Relaxed structures: P6222 NbSi2(10-11) on P-4m2 InGaSb2(100) [zincblende (110)]

4 cells of NbSi2(10-11) on 5 of InGaSb2(100), with [11-2-3] along [011]; the film is strained by +0.1% and −4.7% in the plane and +1.1% along its normal. The learned potential PET-MAD placed the film on the substrate, for up to three pairs of terminations. DFT then relaxed up to 6 Å on each side of the interface, with the rest of the substrate held and the rest of the film rigid, and the same atoms of each slab alone.

The strained slab of P6222 NbSi2(10-11) alone (48 Nb and 96 Si atoms), relaxed in r2SCAN+rVV10:
144
Lattice="4.4447 6.3882 0 -13.3339 12.7764 0 0 0 26.88" pbc="T T F"
Si -1.206 4.336 6.53
Si -5.651 5.933 6.53
Si -5.651 13.919 6.53
Si -10.095 15.516 6.53
Si -0.725 1.991 7.012
Si -0.725 9.976 7.012
Si -5.169 11.574 7.013
Si -9.614 13.171 7.012
Si 1.85 6.39 7.533
Si -2.595 7.987 7.533
Si -7.04 9.584 7.533
Si -11.484 11.181 7.533
Nb 1.198 3.909 7.576
Nb -3.246 5.506 7.576
Nb -3.246 13.492 7.576
Nb -7.691 15.089 7.576
Nb 1.376 8.865 8.123
Nb -3.068 10.462 8.123
Nb -7.513 12.059 8.123
Nb -11.958 13.657 8.123
Nb -0.604 6.482 8.67
Nb -5.049 8.079 8.67
Nb -9.494 9.676 8.67
Nb -9.494 17.661 8.67
Si -1.171 4.005 8.878
Si -5.616 5.602 8.878
Si -5.616 13.587 8.878
Si -10.06 15.184 8.878
Si 3.387 7.341 9.253
Si -1.058 8.938 9.252
Si -5.503 10.535 9.252
Si -9.947 12.132 9.252
Si 0.695 2.637 9.87
Si -3.75 4.234 9.87
Si 1.38 5.042 9.881
Si -3.064 6.639 9.881
Si -7.509 8.236 9.881
Si -3.75 12.22 9.87
Si -8.194 13.817 9.87
Si -7.509 16.222 9.881
Si 0.916 7.418 10.521
Si -3.529 9.015 10.521
Si -7.974 10.612 10.521
Si -12.418 12.209 10.521
Nb -1.713 2.715 11.075
Si -0.935 5.168 11.05
Si -5.379 6.766 11.05
Nb -1.713 10.7 11.075
Nb -6.158 12.298 11.076
Nb -10.603 13.895 11.076
Si -5.379 14.751 11.05
Si -9.824 16.348 11.05
Nb 2.954 5.991 11.669
Nb -1.49 7.588 11.669
Nb -5.935 9.185 11.669
Nb -10.38 10.782 11.669
Nb 1.021 3.677 12.241
Nb -3.424 5.274 12.241
Nb -3.424 13.26 12.241
Nb -7.868 14.857 12.241
Si 0.347 1.227 12.295
Si 0.347 9.212 12.295
Si -4.098 10.809 12.295
Si -8.543 12.406 12.295
Si 0.527 6.154 12.811
Si -3.918 7.751 12.811
Si -8.363 9.348 12.811
Si -8.363 17.333 12.811
Si -1.466 3.802 13.435
Si 2.275 7.799 13.413
Si -2.17 9.396 13.413
Si -6.614 10.993 13.413
Si -1.466 11.787 13.435
Si -11.059 12.59 13.413
Si -5.911 13.384 13.435
Si -10.355 14.981 13.435
Si 2.527 4.602 14.096
Si -1.918 6.199 14.096
Si -6.362 7.796 14.096
Si -6.362 15.781 14.096
Si 0.653 2.325 14.57
Si -3.792 3.921 14.57
Nb 4.32 6.296 14.626
Nb -0.125 7.893 14.626
Nb -4.57 9.49 14.626
Nb -9.014 11.087 14.626
Si -3.792 11.907 14.57
Si -8.236 13.504 14.57
Nb 0.107 4.759 15.201
Nb -4.337 6.356 15.201
Nb -4.337 14.342 15.201
Nb -8.782 15.939 15.201
Nb -1.822 2.46 15.769
Si 1.939 6.362 15.797
Si -2.506 7.959 15.797
Si -6.951 9.556 15.797
Nb -1.822 10.445 15.769
Si -11.395 11.153 15.797
Nb -6.266 12.043 15.769
Nb -10.711 13.64 15.769
Si 2.102 3.329 16.375
Si -2.343 4.926 16.375
Si -6.788 6.524 16.375
Si -6.788 14.509 16.375
Si 0.13 0.975 16.953
Si -0.58 6.555 16.955
Si -5.025 8.152 16.955
Si 0.13 8.96 16.953
Si -9.47 9.749 16.955
Si -4.315 10.557 16.953
Si -8.759 12.154 16.953
Si -9.47 17.734 16.955
Si -0.319 3.389 17.657
Si -4.764 4.986 17.657
Si -4.764 12.971 17.657
Si -9.209 14.568 17.657
Si 2.248 7.493 17.938
Si -2.197 9.09 17.938
Si -6.642 10.687 17.938
Si -11.086 12.284 17.938
Nb 1.469 5.115 18.153
Nb -2.975 6.712 18.153
Nb -7.42 8.309 18.153
Nb -7.42 16.294 18.153
Nb -2.769 3.489 18.733
Nb -2.769 11.474 18.733
Nb -7.214 13.071 18.733
Nb -11.658 14.668 18.733
Nb 4.198 6.038 19.245
Nb -0.246 7.635 19.245
Nb -4.691 9.232 19.245
Nb -9.136 10.829 19.245
Si -1.007 5.218 19.312
Si -5.452 6.815 19.312
Si -5.452 14.8 19.312
Si -9.896 16.397 19.312
Si -0.621 2.339 19.898
Si -0.621 10.324 19.898
Si -5.065 11.921 19.898
Si -9.51 13.518 19.898
Si 2.049 7.169 20.277
Si -2.395 8.767 20.277
Si -6.84 10.364 20.277
Si -11.285 11.961 20.277
